Relaxed point defects in TeSeIn2Ge2 (R3m)

Each is one defect in a periodic cell, named by the atoms that it adds and removes. Nearby atoms may have rearranged, and its site needn't be the most stable one. Unless it was free, the lattice is the bulk crystal's, which may come from another functional.

One interstitial Te atom (Ge16In16Se8Te9, charge +3, atomic moments summing to 0.6 μB), relaxed in r2SCAN+rVV10:
49
Lattice="2.0507 -10.6559 0 -10.2536 -3.552 0 0 -4.7359 -12.0081" pbc="T T T"
Ge -3.966 -14.168 -11.997
Ge -0.171 -14.188 -11.971
Ge -2.055 -10.654 -11.825
Ge -4.114 -7.064 -11.79
Ge -6.178 -17.702 -11.691
Ge -6.148 -10.6 -11.695
Ge -0.006 -7.052 -11.711
Ge -8.212 -14.175 -11.629
Te -2.096 -14.24 -9.983
In -2.138 -11.189 -9.25
In -4.053 -7.295 -9.193
In -6.222 -10.657 -9.091
In -0.1 -7.234 -9.116
In -8.12 -7.092 -9.084
In -8.149 -14.202 -9.024
Te -2.072 -8.545 -7.732
Te -8.213 -11.828 -7.587
Te -6.09 -8.29 -7.586
Te 0.379 -5.017 -7.451
Te -4.179 -11.584 -7.364
Te -0.06 -11.492 -7.389
Te -6.519 -15.656 -7.266
Te -3.976 -5.16 -7.14
In -4.212 -14.26 -6.903
In -1.78 -3.474 -6.908
Se -2.056 -10.657 -4.467
Se 0.145 -7.035 -4.492
Se -4.201 -7.074 -4.409
Se -8.184 -14.111 -4.337
Se -6.22 -10.591 -4.303
Se -8.129 -7.061 -4.28
Se -4.13 -14.153 -4.179
Se -1.967 -3.514 -4.172
In -1.989 -8.192 -3.544
In -4.114 -11.657 -3.143
In 0 -11.667 -3.147
In -4.086 -4.792 -3.099
In 0.162 -4.792 -3.075
In -8.229 -11.805 -3.035
In -6.14 -8.287 -3.008
In -8.307 -4.732 -3.044
Ge -2.073 -8.144 -0.943
Ge -4.128 -11.834 -0.538
Ge -4.117 -4.697 -0.489
Ge 0.004 -4.685 -0.455
Ge -2.065 -1.187 -0.543
Ge -8.264 -11.788 -0.379
Ge -6.161 -8.243 -0.365
Ge -8.216 -4.675 -0.437

One interstitial Te atom (Ge16In16Se8Te9, charge -1, atomic moments summing to 0.6 μB), relaxed in r2SCAN+rVV10:
49
Lattice="2.0507 -10.6559 0 -10.2536 -3.552 0 0 -4.7359 -12.0081" pbc="T T T"
Ge -6.019 -10.478 -11.672
Ge -2.077 -10.223 -11.74
Ge 0.134 -7.245 -11.591
Ge -6.161 -17.909 -11.538
Ge -4.185 -6.789 -11.546
Ge -8.025 -14.376 -11.386
Ge -5.502 -14.463 -11.327
Ge 0.429 -14.519 -11.237
Te -2.118 -13.93 -11.151
In -2.094 -10.961 -9.195
In -6.163 -10.776 -9.059
In -4.13 -7.181 -8.952
In 0.044 -7.246 -8.959
In -4.383 -14.324 -8.892
In -8.272 -7.24 -8.878
In -8.298 -14.47 -8.797
In 0.133 -14.426 -8.62
Te -2.054 -8.494 -7.63
Te -8.146 -11.995 -7.491
Te -4.133 -11.917 -7.502
Te -6.147 -8.445 -7.492
Te -0.173 -11.961 -7.355
Te -4.248 -4.827 -7.449
Te -6.276 -15.624 -7.22
Te 0.107 -5.019 -7.231
Se -4.049 -6.829 -4.544
Se -8.13 -6.987 -4.262
Se 0.16 -7.009 -4.293
Se -8.181 -14.087 -4.201
Se -4.094 -14.016 -4.242
Se -6.156 -10.546 -4.187
Se -1.938 -3.426 -4.176
Se -2.031 -10.596 -4.147
In -2.03 -8.09 -3.343
In -6.002 -8.1 -3.159
In -4.072 -4.583 -3.055
In 0.121 -4.658 -2.975
In -8.149 -4.62 -3.024
In -8.177 -11.761 -2.89
In -4.128 -11.706 -2.889
In 0.074 -11.725 -2.901
Ge -2.732 -7.488 -0.931
Ge -5.166 -7.777 -0.706
Ge -8.179 -4.797 -0.401
Ge -4.158 -4.314 -0.408
Ge -8.171 -11.912 -0.253
Ge -4.307 -11.712 -0.256
Ge 0.223 -4.833 -0.346
Ge -1.931 -1.298 -0.275

One interstitial Te atom (Ge16In16Se8Te9, charge -3, atomic moments summing to 0.6 μB), loosely relaxed in r2SCAN+rVV10:
49
Lattice="2.0507 -10.6559 0 -10.2536 -3.552 0 0 -4.7359 -12.0081" pbc="T T T"
Ge -2.2 -10.26 -11.835
Ge -6.058 -10.454 -11.68
Ge 0.07 -7.225 -11.568
Ge -6.168 -17.913 -11.504
Ge -4.218 -6.749 -11.506
Ge 0.31 -14.437 -11.447
Ge -8.093 -14.348 -11.416
Ge -5.545 -14.432 -11.317
Te -2.206 -13.776 -11.141
In -2.135 -10.961 -9.269
In -6.182 -10.773 -9.064
In -4.349 -14.352 -8.906
In -4.147 -7.155 -8.914
In 0.004 -7.243 -8.936
In -8.344 -14.48 -8.829
In 0.105 -14.449 -8.777
In -8.291 -7.263 -8.849
Te -2.083 -8.537 -7.62
Te -8.167 -12.007 -7.492
Te -4.152 -11.917 -7.52
Te -0.226 -11.992 -7.413
Te -6.161 -8.458 -7.448
Te -4.236 -4.817 -7.386
Te -6.297 -15.607 -7.246
Te 0.034 -4.995 -7.224
Se 0.248 -6.942 -4.356
Se -8.165 -6.952 -4.252
Se -3.939 -6.8 -4.307
Se -8.143 -14.107 -4.221
Se -4.153 -13.968 -4.226
Se -2.029 -10.657 -4.181
Se -6.059 -10.489 -4.225
Se -1.938 -3.475 -4.192
In -5.979 -8.023 -3.232
In -4.123 -4.538 -3.062
In 0.064 -11.768 -2.971
In -8.108 -11.715 -2.958
In 0.116 -4.718 -2.994
In -8.154 -4.61 -3.001
In -4.073 -11.646 -2.883
In -0.877 -8.749 -2.41
Ge -2.865 -7.464 -1.227
Ge -5.26 -7.773 -0.736
Ge -8.227 -4.79 -0.379
Ge 0.112 -4.81 -0.358
Ge -4.227 -4.244 -0.421
Ge -8.136 -11.892 -0.295
Ge -1.976 -1.289 -0.335
Ge -4.336 -11.687 -0.248

One interstitial Se atom (Ge16In16Se9Te8, charge +2), loosely relaxed in r2SCAN+rVV10:
49
Lattice="2.0507 -10.6559 0 -10.2536 -3.552 0 0 -4.7359 -12.0081" pbc="T T T"
Ge 0.006 -7.114 -11.671
Ge -6.149 -17.796 -11.634
Ge -8.292 -14.193 -11.601
Ge -4.335 -14.23 -11.581
Ge -6.193 -10.647 -11.65
Ge -2.116 -10.534 -11.604
Ge -4.14 -7.047 -11.645
Se -1.232 -14.158 -10.241
In -0.077 -7.17 -9.053
In -8.239 -14.258 -8.981
In -6.146 -10.683 -9.044
In -2.115 -10.674 -8.984
In -8.211 -7.124 -9.02
In -4.073 -7.049 -9.02
In -4.195 -14.273 -8.927
In -0.052 -14.14 -7.634
Te -8.207 -11.841 -7.584
Te -6.123 -8.318 -7.587
Te -6.252 -15.472 -7.457
Te -4.127 -11.889 -7.501
Te -2.098 -8.281 -7.499
Te 0.176 -4.908 -7.403
Te -0.058 -11.489 -7.238
Te -4.369 -4.931 -7.162
Se -6.113 -10.599 -4.371
Se -2.018 -3.61 -4.359
Se -8.144 -14.164 -4.32
Se -4.088 -14.161 -4.272
Se -2.064 -10.635 -4.25
Se -8.176 -7.068 -4.322
Se 0.014 -7.124 -4.217
Se -3.996 -7.122 -4.076
In 0.054 -11.874 -3.242
In -8.103 -11.801 -3.129
In -4.14 -11.806 -3.055
In -6.179 -8.29 -3.06
In -8.176 -4.718 -3.078
In 0.062 -4.716 -3.079
In -1.929 -8.364 -2.963
In -4.094 -4.672 -3.031
Ge -2.061 -1.371 -0.639
Ge -8.092 -11.756 -0.497
Ge -8.229 -4.734 -0.459
Ge -4.16 -11.815 -0.433
Ge -6.299 -8.258 -0.44
Ge -4.183 -4.673 -0.415
Ge -0.051 -4.724 -0.45
Ge 0.172 -9.625 -0.167
Ge -2.26 -8.211 -0.207

One interstitial Se atom (Ge16In16Se9Te8, charge +4), relaxed in r2SCAN+rVV10:
49
Lattice="2.0507 -10.6559 0 -10.2536 -3.552 0 0 -4.7359 -12.0081" pbc="T T T"
Ge -8.218 -14.23 -11.739
Ge -6.169 -10.667 -11.703
Ge -2.037 -10.686 -11.665
Ge -4.106 -7.033 -11.673
Ge -6.168 -17.771 -11.571
Ge -4.118 -14.202 -11.602
Ge 0.026 -14.196 -11.56
Ge 0.026 -7.105 -11.601
In -8.023 -14.156 -9.136
In -6.42 -10.567 -9.102
In -4.112 -7.336 -9.075
In -4.174 -14.274 -8.973
In -2.032 -10.731 -9.019
In 0.029 -7.154 -8.962
In 0.06 -14.301 -8.926
In -8.268 -7.193 -8.942
Te -6.226 -15.477 -7.455
Te -2.061 -8.347 -7.514
Te -8.175 -11.956 -7.425
Te -4.16 -11.862 -7.41
Te 0.021 -11.88 -7.367
Te -6.131 -8.352 -7.437
Te 0.001 -4.852 -7.375
Te -4.149 -4.784 -7.388
Se -2.077 -13.004 -6.075
Se -8.211 -14.16 -4.293
Se -6.139 -10.603 -4.271
Se -8.178 -7.059 -4.293
Se 0.024 -7.076 -4.267
Se -4.059 -14.137 -4.169
Se -2.055 -10.656 -4.192
Se -4.058 -7.018 -4.209
Se -2.074 -3.471 -4.149
In -6.128 -8.241 -3.076
In -8.26 -4.725 -3.066
In 0.067 -4.724 -3.076
In -8.17 -11.811 -3.05
In -4.152 -11.759 -2.963
In 0.049 -11.738 -2.96
In -2.013 -8.204 -3.023
In -4.093 -4.696 -2.935
Ge -8.204 -11.867 -0.413
Ge -6.151 -8.295 -0.432
Ge -2.045 -8.338 -0.361
Ge -8.222 -4.701 -0.415
Ge -0.029 -4.704 -0.406
Ge -4.16 -11.819 -0.346
Ge -4.094 -4.717 -0.294
Ge -2.015 -1.148 -0.334

One interstitial Se atom (Ge16In16Se9Te8, charge -2), loosely relaxed in r2SCAN+rVV10:
49
Lattice="2.0507 -10.6559 0 -10.2536 -3.552 0 0 -4.7359 -12.0081" pbc="T T T"
Ge -6.057 -17.687 -11.655
Ge -2.02 -10.705 -11.662
Ge 0.09 -14.199 -11.559
Ge -4.048 -7.12 -11.577
Ge 0.049 -7.105 -11.641
Ge -8.195 -14.255 -11.527
Ge -6.079 -10.606 -11.527
Se -3.032 -14.762 -9.931
In -5.287 -13.657 -9.219
In -2.161 -10.862 -9.023
In -0.024 -7.163 -9.028
In -8.147 -6.981 -9.004
In -8.236 -14.344 -8.866
In -0.197 -14.319 -8.891
In -6.113 -10.593 -8.869
In -4.156 -6.913 -8.907
Te -2.08 -8.408 -7.647
Te 0.055 -4.763 -7.637
Te -8.234 -11.865 -7.512
Te -0.093 -11.915 -7.457
Te -6.168 -8.216 -7.457
Te -4.12 -11.837 -7.298
Te -6.243 -15.518 -7.2
Te -3.902 -4.901 -7.013
Se 0.17 -6.979 -4.418
Se -4.045 -14.268 -4.344
Se -6.088 -10.564 -4.259
Se -1.939 -10.623 -4.337
Se -8.122 -7.039 -4.259
Se -8.149 -14.148 -4.22
Se -4.073 -7.137 -4.17
Se -1.968 -3.483 -4.226
In -4.022 -11.87 -3.232
In -1.855 -8.205 -3.229
In -8.127 -11.75 -3.057
In -4.029 -4.728 -3.057
In 0.055 -11.779 -2.993
In -8.133 -4.694 -3.009
In 0.097 -4.689 -3.039
In -6.172 -8.255 -2.797
Ge -3.995 -11.953 -0.639
Ge -1.812 -8.24 -0.645
Ge -8.15 -11.832 -0.428
Ge -8.145 -4.699 -0.369
Ge -4.051 -4.727 -0.42
Ge 0.038 -4.746 -0.399
Ge -2.021 -1.164 -0.375
Ge -3.85 -9.536 -0.131
Ge -6.083 -8.307 -0.092

One interstitial Se atom (Ge16In16Se9Te8, charge -4), relaxed in r2SCAN+rVV10:
49
Lattice="2.0507 -10.6559 0 -10.2536 -3.552 0 0 -4.7359 -12.0081" pbc="T T T"
Ge -4.054 -7.262 -11.709
Ge -6.093 -17.785 -11.617
Ge -4.067 -14.193 -11.574
Ge -5.991 -10.55 -11.635
Ge -8.148 -14.203 -11.471
Ge 0.104 -14.161 -11.541
Ge 0.07 -7.108 -11.475
Ge -2.036 -10.576 -11.352
In -3.96 -7.494 -9.123
In -4.07 -14.25 -8.98
In -6.021 -10.728 -9.003
In -8.119 -7.253 -9.001
In 0.304 -14.13 -8.94
In 0.041 -7.228 -8.858
In -8.194 -14.354 -8.819
In -1.651 -10.883 -8.782
Te -3.898 -4.938 -7.961
Te -6.026 -15.568 -7.473
Te -3.938 -11.907 -7.473
Te -8.071 -11.922 -7.43
Te -6.05 -8.363 -7.446
Te 0.134 -4.859 -7.369
Te -1.972 -8.433 -7.336
Te 0.233 -12.059 -7.032
Se -5.264 -13.474 -4.956
In -4.617 -4.319 -4.867
Se -4.114 -7.152 -4.189
Se -8.21 -6.938 -4.188
Se -8.523 -14.055 -4.061
Se -6.302 -10.34 -4.111
Se -0.083 -6.968 -4.069
Se -2.15 -10.632 -4.036
Se -1.965 -3.433 -4.008
In -4.29 -11.907 -3.054
In -8.271 -4.504 -3.106
In -8.225 -11.689 -2.971
In -6.174 -8.041 -2.871
In -0.136 -11.811 -2.785
In -2.146 -8.179 -2.84
In 0.036 -4.585 -2.841
Se -5.648 -3.942 -2.353
Ge -3.914 -4.815 -0.829
Ge -8.133 -11.789 -0.355
Ge -4.062 -11.818 -0.393
Ge -8.198 -4.75 -0.427
Ge -6.133 -8.211 -0.253
Ge -1.988 -8.21 -0.2
Ge 0.045 -4.746 -0.215
Ge -2.028 -1.181 -0.18

One interstitial Se atom (Ge16In16Se9Te8, charge +3, atomic moments summing to 0.6 μB), loosely relaxed in r2SCAN+rVV10:
49
Lattice="2.0507 -10.6559 0 -10.2536 -3.552 0 0 -4.7359 -12.0081" pbc="T T T"
Ge -8.215 -14.228 -11.715
Ge -6.168 -10.665 -11.702
Ge -4.106 -7.055 -11.668
Ge -6.16 -17.767 -11.567
Ge -4.11 -14.2 -11.595
Ge 0.014 -14.203 -11.568
Ge -2.047 -10.676 -11.641
Ge 0.014 -7.103 -11.588
In -8.04 -14.187 -9.102
In -6.354 -10.61 -9.101
In -4.112 -7.297 -9.062
In -4.164 -14.266 -8.965
In -2.068 -10.718 -8.997
In 0.018 -7.157 -8.951
In 0.045 -14.302 -8.934
In -8.248 -7.188 -8.936
Te -6.124 -8.368 -7.45
Te -2.067 -8.341 -7.492
Te -6.196 -15.474 -7.443
Te -8.172 -11.948 -7.441
Te -4.198 -11.855 -7.402
Te 0.026 -11.864 -7.416
Te -4.146 -4.815 -7.416
Te 0.004 -4.836 -7.387
Se -2.057 -13.006 -6.093
Se -8.215 -14.161 -4.286
Se -6.149 -10.611 -4.263
Se -8.18 -7.061 -4.278
Se 0.026 -7.066 -4.258
Se -4.089 -14.15 -4.175
Se -2.054 -10.614 -4.195
Se -4.063 -7.024 -4.233
Se -2.044 -3.485 -4.17
In -6.122 -8.243 -3.073
In -8.26 -4.721 -3.051
In -8.18 -11.812 -3.038
In -4.137 -11.763 -2.98
In 0.035 -11.751 -2.98
In -2.017 -8.194 -3.015
In -4.086 -4.694 -2.975
In 0.067 -4.72 -3.047
Ge -8.206 -11.867 -0.402
Ge -4.147 -11.818 -0.357
Ge -6.148 -8.296 -0.434
Ge -2.049 -8.317 -0.366
Ge -8.228 -4.704 -0.404
Ge -0.025 -4.708 -0.386
Ge -2.029 -1.157 -0.354
Ge -4.098 -4.72 -0.341

One interstitial Se atom (Ge16In16Se9Te8, charge -1, atomic moments summing to 0.6 μB), loosely relaxed in r2SCAN+rVV10:
49
Lattice="2.0507 -10.6559 0 -10.2536 -3.552 0 0 -4.7359 -12.0081" pbc="T T T"
Ge -6.058 -17.709 -11.664
Ge -2.012 -10.706 -11.655
Ge 0.078 -14.208 -11.551
Ge -4.048 -7.117 -11.57
Ge 0.047 -7.104 -11.614
Ge -8.18 -14.266 -11.523
Ge -6.074 -10.613 -11.543
Se -3.04 -14.747 -9.996
In -5.15 -13.691 -9.103
In -2.139 -10.816 -9.025
In -0.038 -7.138 -8.999
In -8.164 -7.022 -9.027
In -8.327 -14.345 -8.881
In -0.198 -14.313 -8.879
In -6.153 -10.532 -8.9
In -4.158 -6.915 -8.899
Te -2.087 -8.399 -7.62
Te 0.058 -4.738 -7.605
Te -8.22 -11.871 -7.537
Te -0.128 -11.914 -7.422
Te -6.186 -8.188 -7.436
Te -6.271 -15.495 -7.283
Te -4.149 -11.777 -7.328
Te -3.929 -4.885 -7.025
Se -4.047 -14.291 -4.357
Se 0.176 -6.978 -4.425
Se -1.943 -10.64 -4.336
Se -8.143 -14.155 -4.208
Se -6.096 -10.565 -4.241
Se -8.11 -7.063 -4.199
Se -4.062 -7.124 -4.183
Se -1.948 -3.501 -4.203
In -1.844 -8.211 -3.254
In -4.029 -11.897 -3.245
In -4.027 -4.715 -3.051
In -8.143 -11.76 -3.046
In 0.06 -11.79 -2.99
In -8.126 -4.696 -2.995
In 0.103 -4.71 -3.005
In -6.106 -8.258 -2.84
Ge -4.001 -11.967 -0.656
Ge -1.808 -8.232 -0.665
Ge -8.153 -11.848 -0.413
Ge -8.147 -4.716 -0.365
Ge -4.041 -4.725 -0.413
Ge 0.051 -4.75 -0.368
Ge -2.017 -1.169 -0.373
Ge -3.857 -9.538 -0.172
Ge -6.082 -8.304 -0.163

One interstitial Se atom (Ge16In16Se9Te8, charge -3, atomic moments summing to 0.6 μB), loosely relaxed in r2SCAN+rVV10:
49
Lattice="2.0507 -10.6559 0 -10.2536 -3.552 0 0 -4.7359 -12.0081" pbc="T T T"
Ge -6.087 -17.786 -11.637
Ge -4.052 -14.203 -11.574
Ge -5.996 -10.571 -11.633
Ge -4.049 -7.228 -11.639
Ge -8.153 -14.193 -11.511
Ge 0.07 -14.172 -11.527
Ge 0.063 -7.111 -11.502
Ge -1.998 -10.592 -11.318
In -4.088 -14.226 -8.969
In -6.054 -10.716 -9.008
In -3.994 -7.394 -9.032
In -8.129 -7.244 -9.028
In -8.21 -14.322 -8.862
In 0.199 -14.162 -8.903
In 0.047 -7.235 -8.883
In -1.666 -10.852 -8.754
Te -3.989 -4.872 -7.71
Te -6.064 -15.556 -7.513
Te -3.963 -11.865 -7.488
Te -8.082 -11.92 -7.428
Te -6.095 -8.367 -7.444
Te 0.116 -4.854 -7.421
Te -1.972 -8.396 -7.336
Te 0.243 -12.034 -7.065
Se -5.035 -13.602 -5.002
In -4.523 -4.429 -4.641
Se -4.144 -7.184 -4.278
Se -8.245 -6.977 -4.191
Se -1.966 -3.383 -4.154
Se -8.447 -14.056 -4.096
Se -2.134 -10.573 -4.066
Se -6.297 -10.42 -4.131
Se -0.088 -6.974 -4.113
In -4.245 -11.897 -3.082
In -8.218 -4.533 -3.114
In -8.256 -11.701 -2.949
In -6.201 -8.09 -2.903
In -0.033 -4.612 -2.873
In -0.117 -11.77 -2.83
In -2.143 -8.132 -2.85
Se -5.581 -3.951 -2.285
Ge -3.882 -4.809 -0.705
Ge -4.05 -11.821 -0.406
Ge -8.195 -4.761 -0.431
Ge -8.153 -11.801 -0.333
Ge -6.116 -8.227 -0.278
Ge -1.998 -8.201 -0.208
Ge 0.031 -4.742 -0.247
Ge -2.028 -1.18 -0.212

In in place of one Ge atom (Ge15In17Se8Te8, charge +1), relaxed in r2SCAN+rVV10:
48
Lattice="2.0507 -10.6559 0 -10.2536 -3.552 0 0 -4.7359 -12.0081" pbc="T T T"
Ge -0.029 -6.931 -11.77
Ge -6.085 -17.758 -11.606
Ge -8.062 -14.256 -11.602
Ge -4.071 -14.239 -11.553
Ge -0.019 -14.13 -11.635
Ge -6.174 -10.668 -11.596
Ge -2.215 -10.696 -11.554
Ge -4.128 -7.095 -11.611
In -0.038 -7.253 -9.126
In -8.163 -14.331 -8.98
In -0.06 -14.281 -9.011
In -6.162 -10.713 -8.963
In -8.172 -7.183 -8.983
In -4.157 -7.151 -8.977
In -4.142 -14.286 -8.919
In -2.184 -10.8 -8.939
Te -8.263 -11.912 -7.567
Te -2.066 -8.36 -7.567
Te -0.025 -4.859 -7.629
Te -0.024 -11.903 -7.54
Te -4.107 -4.801 -7.455
Te -6.166 -15.514 -7.424
Te -4.194 -11.941 -7.385
Te -6.159 -8.365 -7.441
Se -4.045 -14.127 -4.267
Se -2.026 -10.556 -4.281
Se -4.062 -7.035 -4.276
Se -2.04 -3.469 -4.256
Se -8.17 -14.142 -4.221
Se -6.13 -10.591 -4.247
Se -8.109 -7.029 -4.242
Se 0.041 -7.035 -4.179
In 0.054 -4.6 -3.085
In -8.146 -11.778 -2.985
In -4.058 -11.762 -3.044
In 0.001 -11.752 -3.047
In -6.074 -8.238 -3
In -2.046 -8.218 -3.003
In -4.073 -4.689 -3.019
In -8.132 -4.648 -3.04
Ge -4.095 -11.817 -0.415
Ge -6.076 -8.3 -0.361
Ge -2.11 -8.28 -0.366
Ge -8.173 -4.699 -0.395
Ge -4.172 -4.728 -0.38
Ge -2.124 -1.1 -0.396
Ge -8.143 -11.868 -0.342
In -0.024 -4.79 -0.249

In in place of one Te atom (Ge16In17Se8Te7, charge +1), relaxed in r2SCAN+rVV10:
48
Lattice="2.0507 -10.6559 0 -10.2536 -3.552 0 0 -4.7359 -12.0081" pbc="T T T"
Ge -6.184 -17.718 -11.716
Ge -4.13 -7.101 -11.672
Ge -0.031 -7.032 -11.721
Ge -8.183 -14.216 -11.587
Ge -4.095 -14.224 -11.587
Ge 0.004 -14.214 -11.627
Ge -2.079 -10.674 -11.552
Ge -6.165 -10.644 -11.64
In -8.617 -7.161 -9.119
In -0.171 -6.882 -9.11
In 0.512 -14.495 -9.036
In -4.017 -14.299 -8.954
In -8.23 -14.181 -8.954
In -6.206 -10.67 -9.006
In -4.227 -7.135 -9.035
In -2.019 -10.794 -8.922
Te -8.403 -11.702 -7.562
Te -2.089 -8.274 -7.556
Te -6.424 -8.243 -7.595
Te -3.87 -4.777 -7.565
Te -6.187 -15.488 -7.506
Te 0.094 -12.06 -7.524
Te -4.179 -11.888 -7.479
In 0.373 -4.951 -6.278
Se -2.031 -10.597 -4.353
Se -4.032 -14.177 -4.323
Se -8.178 -14.136 -4.323
Se -6.128 -10.605 -4.33
Se -4.108 -7.098 -4.287
Se -1.957 -3.567 -4.257
Se -8.213 -7.094 -4.12
Se -0.03 -7.025 -4.142
In -8.149 -11.783 -3.082
In -4.065 -11.802 -3.113
In 0.014 -11.78 -3.129
In -4.067 -4.742 -3.058
In -8.164 -4.622 -3.086
In -6.094 -8.305 -3.005
In -2.095 -8.294 -3.008
In -0.007 -4.687 -2.816
Ge -8.247 -11.817 -0.47
Ge -4.121 -11.816 -0.459
Ge -8.205 -4.696 -0.462
Ge -2.108 -1.154 -0.493
Ge -6.15 -8.284 -0.37
Ge -2.057 -8.294 -0.364
Ge -4.105 -4.733 -0.408
Ge -0.019 -4.727 -0.227

In in place of one Te atom (Ge16In17Se8Te7, charge +3), relaxed in r2SCAN+rVV10:
48
Lattice="2.0507 -10.6559 0 -10.2536 -3.552 0 0 -4.7359 -12.0081" pbc="T T T"
Ge -6.17 -17.766 -11.779
Ge 0.002 -14.215 -11.807
Ge -0.01 -6.989 -11.657
Ge -8.165 -14.201 -11.568
Ge -4.095 -14.212 -11.591
Ge -6.127 -10.659 -11.606
Ge -4.137 -7.112 -11.636
Ge -2.081 -10.661 -11.509
In -0.188 -14.213 -9.182
In -8.096 -7.118 -9.155
In -6.152 -10.746 -8.965
In -4.132 -7.196 -8.998
In -0.031 -7.001 -8.979
In -4.048 -14.285 -8.943
In -8.182 -14.248 -8.949
In -2.065 -10.758 -8.876
Te -6.165 -15.544 -7.46
Te 0.084 -12.02 -7.476
Te -8.289 -11.823 -7.481
Te -6.254 -8.351 -7.481
Te -2.024 -8.285 -7.467
Te -4.136 -11.939 -7.404
Te -3.993 -4.849 -7.449
In 0.114 -4.564 -6.354
Se -4.059 -14.159 -4.292
Se -8.196 -14.1 -4.315
Se -6.124 -10.586 -4.33
Se -2.034 -10.565 -4.308
Se -4.132 -7.044 -4.329
Se -8.295 -7.107 -4.164
Se -0.022 -6.913 -4.17
Se -1.945 -3.546 -4.244
In -4.077 -11.779 -3.095
In 0.02 -11.75 -3.124
In -8.163 -11.728 -3.104
In -2.113 -8.217 -3.059
In -8.202 -4.622 -3.106
In -6.109 -8.277 -3.039
In -4.099 -4.726 -3.046
In -0.029 -4.652 -2.751
Ge -8.215 -11.787 -0.47
Ge -8.17 -4.753 -0.454
Ge -2.105 -1.204 -0.472
Ge -4.103 -11.805 -0.445
Ge -6.146 -8.273 -0.386
Ge -2.096 -8.242 -0.411
Ge -4.092 -4.73 -0.392
Ge -0.016 -4.707 -0.142

In in place of one Te atom (Ge16In17Se8Te7, charge -1), relaxed in r2SCAN+rVV10:
48
Lattice="2.0507 -10.6559 0 -10.2536 -3.552 0 0 -4.7359 -12.0081" pbc="T T T"
Ge -4.123 -7.073 -11.653
Ge -6.19 -17.765 -11.649
Ge -8.227 -14.235 -11.604
Ge -4.149 -14.202 -11.626
Ge -6.203 -10.634 -11.647
Ge -2.101 -10.637 -11.594
Ge 0.002 -7.069 -11.644
Ge -0.031 -14.182 -11.478
In -8.514 -7.657 -9.055
In 0.384 -6.738 -9.05
In -8.234 -14.317 -8.975
In -4.165 -14.336 -8.993
In -6.122 -10.709 -9.007
In -2.01 -10.608 -8.96
In -4.087 -7.077 -9.028
In 0.405 -14.389 -8.821
Te -1.817 -8.034 -7.674
Te -6.256 -15.778 -7.633
Te -4.077 -4.713 -7.57
Te -8.12 -11.954 -7.498
Te -4.083 -11.901 -7.537
Te -0.047 -11.863 -7.476
Te -6.089 -8.339 -7.549
In -0.012 -4.862 -6.509
Se -4.075 -14.141 -4.351
Se -8.201 -14.147 -4.314
Se -6.154 -10.616 -4.281
Se -2.05 -10.58 -4.282
Se -8.247 -7.101 -4.275
Se -4.143 -7.068 -4.283
Se -0.036 -7.027 -4.236
Se -2.036 -3.497 -4.2
In -4.089 -11.798 -3.064
In -8.17 -4.677 -3.132
In -4.134 -4.708 -3.055
In -8.2 -11.801 -3.043
In 0.008 -11.73 -3.026
In -6.167 -8.268 -3.039
In -2.091 -8.233 -3.004
In -0.004 -4.692 -2.922
Ge -8.238 -4.711 -0.518
Ge -8.271 -11.855 -0.416
Ge -4.148 -11.825 -0.431
Ge -6.208 -8.273 -0.404
Ge -2.07 -8.282 -0.355
Ge -4.146 -4.709 -0.417
Ge -2.073 -1.121 -0.392
Ge -0.032 -4.723 -0.321

In in place of one Te atom (Ge16In17Se8Te7, charge -3), relaxed in r2SCAN+rVV10:
48
Lattice="2.0507 -10.6559 0 -10.2536 -3.552 0 0 -4.7359 -12.0081" pbc="T T T"
Ge -4.102 -14.203 -11.652
Ge -8.213 -14.245 -11.58
Ge -2.055 -10.671 -11.633
Ge -6.188 -10.625 -11.606
Ge -4.077 -7.06 -11.617
Ge -6.165 -17.713 -11.549
Ge 0.02 -14.19 -11.498
Ge 0 -7.096 -11.547
In -4.134 -14.309 -9.023
In -2.038 -10.725 -9.007
In -6.232 -10.642 -8.97
In -4.073 -7.116 -8.976
In 0.482 -14.485 -8.852
In -8.209 -14.306 -8.926
In -8.656 -7.38 -8.884
In -0.055 -6.647 -8.897
Te -8.276 -11.887 -7.586
Te -4.148 -11.898 -7.593
Te -2.032 -8.364 -7.57
Te -6.156 -8.263 -7.565
Te -4.065 -4.709 -7.597
Te -6.128 -15.478 -7.495
Te -0.045 -11.911 -7.502
In 0.046 -4.851 -6.664
Se -0.001 -6.984 -4.369
Se -8.171 -14.149 -4.29
Se -4.073 -14.128 -4.289
Se -6.134 -10.594 -4.257
Se -2.002 -10.581 -4.336
Se -8.208 -7.035 -4.237
Se -4.132 -7.043 -4.248
Se -2.03 -3.498 -4.213
In -8.219 -11.78 -3.061
In -4.04 -11.755 -3.052
In -2.013 -8.221 -3.07
In 0.02 -11.74 -3.026
In -6.159 -8.24 -3.005
In -4.111 -4.68 -3.013
In 0.022 -4.696 -2.969
In -8.169 -4.635 -3.011
Ge -8.225 -11.846 -0.436
Ge -4.112 -11.836 -0.428
Ge -6.19 -8.27 -0.375
Ge -2.017 -8.305 -0.415
Ge -8.246 -4.68 -0.394
Ge -4.12 -4.706 -0.379
Ge -0.003 -4.718 -0.355
Ge -2.03 -1.131 -0.402
